Relaxed structures: P63mc BeO(10-10) on I-42d ZnCN2(100)

4 cells of BeO(10-10) on 1 of ZnCN2(100), with [1-210] along [001]; the film is strained by +1.3% and −0.4% in the plane and −0.3% along its normal. The learned potential PET-MAD placed the film on the substrate, for up to three pairs of terminations. DFT then relaxed up to 6 Å on each side of the interface, with the rest of the substrate held and the rest of the film rigid, and the same atoms of each slab alone.

The interface (56 Be, 20 C, 40 N, 56 O and 20 Zn atoms), relaxed in r2SCAN+rVV10:
192
Lattice="5.4492 0 0 0 8.6927 0 0 0 50.4" pbc="T T F"
N 0.304 1.459 6.579
C 4.766 2.172 6.567
N 3.779 2.885 6.597
Zn 2.032 2.195 6.737
N 2.441 0.159 7.732
N 1.641 4.176 7.735
C 0.643 4.594 8.277
C 3.441 8.445 8.276
Zn 0.622 0.336 8.367
Zn 3.465 4.012 8.387
N 5.055 4.994 8.801
N 4.485 8.055 8.798
N 0.913 1.716 9.86
C 2.043 2.175 9.906
N 3.174 2.633 9.869
Zn 4.767 6.527 10.034
Zn 4.771 2.173 10.9
C 2.044 6.518 11.027
N 3.147 5.99 11.052
N 0.941 7.046 11.058
N 4.52 0.618 12.127
N 5.016 3.728 12.127
C 3.406 0.582 12.635
C 0.681 3.764 12.635
Zn 3.406 4.741 12.635
Zn 0.681 8.298 12.635
N 2.291 0.618 13.144
N 1.796 3.728 13.144
N 3.653 6.011 14.19
C 4.768 6.519 14.226
N 0.433 7.028 14.19
Zn 2.043 2.173 14.414
Zn 2.043 6.519 15.203
N 0.433 1.665 15.427
C 4.768 2.173 15.391
N 3.653 2.682 15.427
N 1.796 4.965 16.473
N 2.291 8.074 16.473
Zn 0.681 0.395 16.982
Zn 3.406 3.951 16.982
C 0.681 4.928 16.982
C 3.406 8.111 16.982
N 5.016 4.965 17.49
N 4.52 8.074 17.49
N 0.929 1.665 18.536
N 3.158 2.682 18.536
C 2.043 2.173 18.573
Zn 4.768 6.519 18.76
Zn 4.768 2.173 19.55
C 2.043 6.519 19.737
N 3.158 6.011 19.773
N 0.929 7.028 19.773
N 4.52 0.618 20.82
N 5.016 3.728 20.82
C 3.406 0.582 21.328
C 0.681 3.764 21.328
Zn 3.406 4.741 21.328
Zn 0.681 8.298 21.328
N 2.291 0.618 21.837
N 1.796 3.728 21.837
N 3.654 5.998 22.881
C 4.757 6.52 22.944
N 0.417 7.049 22.941
Zn 1.984 2.191 23.097
N 0.284 1.6 23.883
Zn 2.011 6.32 23.924
C 4.631 2.115 24.04
N 3.524 2.579 24.258
N 1.682 4.849 25.169
N 2.257 7.922 25.19
Zn 0.618 0.232 25.257
C 0.536 4.873 25.668
C 3.331 8.168 25.702
Zn 3.301 3.994 25.782
N 4.885 4.961 26.131
N 4.419 8.391 26.229
N 0.824 1.799 26.81
C 1.91 2.187 27.118
N 3.04 2.644 27.433
Zn 4.482 1.208 27.517
Be 2.906 3.292 29.131
O 2.885 0.439 29.245
O 0.084 0.456 29.218
O 2.872 4.83 29.247
O 0.148 4.808 29.277
Be 0.123 7.628 29.437
Be 0.16 3.33 29.47
Be 2.865 7.629 29.451
Be 1.505 1.024 29.871
O 4.248 2.647 29.939
O 1.519 2.65 29.905
Be 1.52 5.325 29.869
Be 4.221 5.326 29.866
O 1.492 7.017 29.924
O 4.225 7.002 29.943
Be 4.201 1.008 30.009
O 1.495 0.485 31.511
Be 1.529 3.202 31.513
Be 4.219 3.211 31.53
O 1.51 4.831 31.538
O 4.228 4.833 31.543
O 4.225 0.476 31.553
Be 1.498 7.542 31.553
Be 4.227 7.526 31.566
Be 0.147 1.022 32.288
Be 2.854 1.014 32.289
O 0.148 2.662 32.272
O 2.869 2.654 32.279
Be 0.145 5.338 32.274
Be 2.866 5.342 32.275
O 0.142 7.006 32.281
O 2.861 7.009 32.279
O 0.142 0.488 33.845
O 2.866 0.488 33.845
Be 0.141 3.194 33.839
Be 2.866 3.194 33.839
O 0.142 4.835 33.845
O 2.866 4.835 33.845
Be 0.141 7.54 33.839
Be 2.866 7.54 33.839
Be 1.504 1.021 34.613
Be 4.228 1.021 34.613
O 1.504 2.662 34.608
O 4.229 2.662 34.608
Be 1.504 5.367 34.613
Be 4.228 5.367 34.613
O 1.504 7.009 34.608
O 4.229 7.009 34.608
O 1.504 0.488 36.167
O 4.229 0.488 36.167
Be 1.504 3.194 36.161
Be 4.228 3.194 36.161
O 1.504 4.835 36.167
O 4.229 4.835 36.167
Be 1.504 7.54 36.161
Be 4.228 7.54 36.161
Be 0.141 1.021 36.935
Be 2.866 1.021 36.935
O 0.142 2.662 36.93
O 2.866 2.662 36.93
Be 0.141 5.367 36.935
Be 2.866 5.367 36.935
O 0.142 7.009 36.93
O 2.866 7.009 36.93
O 0.142 0.488 38.489
O 2.866 0.488 38.489
Be 0.141 3.194 38.483
Be 2.866 3.194 38.483
O 0.142 4.835 38.489
O 2.866 4.835 38.489
Be 0.141 7.54 38.483
Be 2.866 7.54 38.483
Be 1.504 1.021 39.257
Be 4.228 1.021 39.257
O 1.504 2.662 39.252
O 4.229 2.662 39.252
Be 1.504 5.367 39.257
Be 4.228 5.367 39.257
O 1.504 7.009 39.252
O 4.229 7.009 39.252
O 1.504 0.487 40.813
O 4.228 0.487 40.813
Be 1.503 3.182 40.813
Be 4.227 3.182 40.813
O 1.504 4.833 40.813
O 4.228 4.833 40.813
Be 1.503 7.528 40.813
Be 4.227 7.528 40.813
Be 0.141 1.033 41.531
Be 2.866 1.033 41.531
Be 0.141 5.38 41.531
Be 2.866 5.38 41.531
O 0.14 2.659 41.554
O 2.864 2.659 41.554
O 0.14 7.006 41.554
O 2.864 7.006 41.554
O 0.14 0.488 43.156
O 2.865 0.488 43.156
Be 0.141 3.177 43.213
Be 2.866 3.177 43.213
O 0.14 4.834 43.156
O 2.865 4.834 43.156
Be 0.141 7.523 43.213
Be 2.866 7.523 43.213
Be 1.502 1.155 43.62
Be 4.227 1.155 43.62
Be 1.502 5.501 43.62
Be 4.227 5.501 43.62
O 1.504 2.639 43.837
O 4.228 2.639 43.837
O 1.504 6.985 43.837
O 4.228 6.985 43.837

The strained slab of P63mc BeO(10-10) alone (56 Be and 56 O atoms), relaxed in r2SCAN+rVV10:
112
Lattice="5.4492 0 0 0 8.6927 0 0 0 28" pbc="T T F"
O 0.142 0.483 6.7
O 2.867 0.483 6.7
O 0.142 4.83 6.701
O 2.867 4.829 6.701
Be 0.142 3.347 6.91
Be 2.867 3.347 6.91
Be 0.142 7.694 6.91
Be 2.867 7.694 6.91
Be 1.505 1.022 7.317
Be 4.229 1.022 7.317
Be 1.505 5.369 7.317
Be 4.229 5.369 7.317
O 1.505 2.681 7.381
O 4.229 2.682 7.381
O 1.504 7.028 7.381
O 4.229 7.029 7.381
O 1.504 0.502 8.988
O 4.229 0.503 8.988
Be 1.504 3.221 9.01
Be 4.229 3.221 9.01
O 1.504 4.849 8.988
O 4.229 4.849 8.988
Be 1.504 7.568 9.009
Be 4.229 7.568 9.009
Be 0.142 1.022 9.728
Be 2.866 1.022 9.728
O 0.142 2.678 9.731
O 2.866 2.678 9.731
Be 0.142 5.369 9.728
Be 2.866 5.368 9.728
O 0.142 7.025 9.731
O 2.867 7.025 9.731
O 0.142 0.506 11.297
O 2.867 0.506 11.297
Be 0.142 3.211 11.291
Be 2.866 3.211 11.291
O 0.142 4.852 11.297
O 2.867 4.852 11.297
Be 0.142 7.558 11.291
Be 2.866 7.558 11.291
Be 1.504 1.038 12.065
Be 4.229 1.038 12.065
O 1.504 2.68 12.06
O 4.229 2.68 12.06
Be 1.504 5.385 12.065
Be 4.229 5.385 12.065
O 1.504 7.026 12.06
O 4.229 7.026 12.06
O 1.504 0.506 13.619
O 4.229 0.506 13.619
Be 1.504 3.211 13.613
Be 4.229 3.211 13.613
O 1.504 4.852 13.619
O 4.229 4.852 13.619
Be 1.504 7.558 13.613
Be 4.229 7.558 13.613
Be 0.142 1.038 14.387
Be 2.866 1.038 14.387
O 0.142 2.68 14.382
O 2.867 2.68 14.382
Be 0.142 5.385 14.387
Be 2.866 5.385 14.387
O 0.142 7.026 14.382
O 2.867 7.026 14.382
O 0.142 0.506 15.941
O 2.867 0.506 15.941
Be 0.142 3.211 15.936
Be 2.866 3.211 15.936
O 0.142 4.852 15.941
O 2.867 4.852 15.941
Be 0.142 7.558 15.936
Be 2.866 7.558 15.936
Be 1.504 1.038 16.709
Be 4.229 1.038 16.709
O 1.504 2.68 16.704
O 4.229 2.68 16.704
Be 1.504 5.385 16.709
Be 4.229 5.385 16.709
O 1.504 7.026 16.704
O 4.229 7.026 16.704
O 1.504 0.504 18.265
O 4.229 0.504 18.265
Be 1.503 3.199 18.265
Be 4.227 3.199 18.265
O 1.504 4.851 18.265
O 4.229 4.851 18.265
Be 1.503 7.546 18.265
Be 4.227 7.546 18.265
Be 0.142 1.05 18.983
Be 2.866 1.05 18.983
O 0.14 2.677 19.006
O 2.865 2.677 19.006
Be 0.142 5.397 18.983
Be 2.866 5.397 18.983
O 0.14 7.023 19.006
O 2.865 7.023 19.006
O 0.141 0.505 20.608
O 2.865 0.505 20.608
O 0.141 4.852 20.608
O 2.865 4.852 20.608
Be 0.142 3.194 20.666
Be 2.866 3.194 20.666
Be 0.142 7.541 20.666
Be 2.866 7.541 20.666
Be 1.503 1.172 21.072
Be 4.227 1.172 21.072
Be 1.503 5.518 21.072
Be 4.227 5.518 21.072
O 1.504 2.656 21.289
O 4.229 2.656 21.289
O 1.504 7.003 21.289
O 4.229 7.003 21.289
